Relaxed structures: Hf4N3

Biaxial strain was applied to Hf4N3 in the (0001) plane. Positive strain is tensile. The atoms and the rest of the lattice relaxed, so that the only stress is the imposed one.

Hf4N3 (R-3m), -3% biaxial strain in the (0001) plane, relaxed in r2SCAN (VASP):
{"group": "R-3m", "cell": {"a": 3.107, "c": 31.615}, "sites": [["Hf", "6c", 0, 0, 0.126], ["Hf", "6c", 0, 0, 0.2902], ["N", "3a", 0, 0, 0], ["N", "6c", 0, 0, 0.4167]]}

Hf4N3 (R-3m), -3% biaxial strain in the (0001) plane, relaxed in PBEsol (Quantum ESPRESSO):
{"group": "R-3m", "cell": {"a": 3.097, "c": 31.522}, "sites": [["Hf", "6c", 0, 0, 0.1256], ["Hf", "6c", 0, 0, 0.2903], ["N", "3a", 0, 0, 0], ["N", "6c", 0, 0, 0.4172]]}

Hf4N3 (R-3m), -1.5% biaxial strain in the (0001) plane, relaxed in r2SCAN (VASP):
{"group": "R-3m", "cell": {"a": 3.155, "c": 31.305}, "sites": [["Hf", "6c", 0, 0, 0.1258], ["Hf", "6c", 0, 0, 0.2902], ["N", "3a", 0, 0, 0], ["N", "6c", 0, 0, 0.4164]]}

Hf4N3 (R-3m), -1.5% biaxial strain in the (0001) plane, relaxed in PBEsol (Quantum ESPRESSO):
{"group": "R-3m", "cell": {"a": 3.145, "c": 31.191}, "sites": [["Hf", "6c", 0, 0, 0.1254], ["Hf", "6c", 0, 0, 0.2903], ["N", "3a", 0, 0, 0], ["N", "6c", 0, 0, 0.4169]]}

Hf4N3 (R-3m), +1.5% biaxial strain in the (0001) plane, relaxed in r2SCAN (VASP):
{"group": "R-3m", "cell": {"a": 3.251, "c": 30.735}, "sites": [["Hf", "6c", 0, 0, 0.1253], ["Hf", "6c", 0, 0, 0.2901], ["N", "3a", 0, 0, 0], ["N", "6c", 0, 0, 0.416]]}

Hf4N3 (R-3m), +1.5% biaxial strain in the (0001) plane, relaxed in PBEsol (Quantum ESPRESSO):
{"group": "R-3m", "cell": {"a": 3.24, "c": 30.58}, "sites": [["Hf", "6c", 0, 0, 0.1249], ["Hf", "6c", 0, 0, 0.2903], ["N", "3a", 0, 0, 0], ["N", "6c", 0, 0, 0.4166]]}

Hf4N3 (R-3m), +3% biaxial strain in the (0001) plane, relaxed in r2SCAN (VASP):
{"group": "R-3m", "cell": {"a": 3.299, "c": 30.454}, "sites": [["Hf", "6c", 0, 0, 0.125], ["Hf", "6c", 0, 0, 0.2901], ["N", "3a", 0, 0, 0], ["N", "6c", 0, 0, 0.4159]]}

Hf4N3 (R-3m), +3% biaxial strain in the (0001) plane, relaxed in PBEsol (Quantum ESPRESSO):
{"group": "R-3m", "cell": {"a": 3.288, "c": 30.255}, "sites": [["Hf", "6c", 0, 0, 0.1245], ["Hf", "6c", 0, 0, 0.2904], ["N", "3a", 0, 0, 0], ["N", "6c", 0, 0, 0.4166]]}

Hf4N3 (R-3m), +3% biaxial strain in the (0001) plane, other dimensions held, relaxed in r2SCAN (VASP):
{"group": "R-3m", "cell": {"a": 3.299, "c": 31.011}, "sites": [["Hf", "6c", 0, 0, 0.1249], ["Hf", "6c", 0, 0, 0.2901], ["N", "3a", 0, 0, 0], ["N", "6c", 0, 0, 0.4156]]}

Hf4N3 (R-3m), +3% biaxial strain in the (0001) plane, other dimensions held, relaxed in PBEsol (Quantum ESPRESSO):
{"group": "R-3m", "cell": {"a": 3.288, "c": 30.881}, "sites": [["Hf", "6c", 0, 0, 0.1244], ["Hf", "6c", 0, 0, 0.2904], ["N", "3a", 0, 0, 0], ["N", "6c", 0, 0, 0.4163]]}
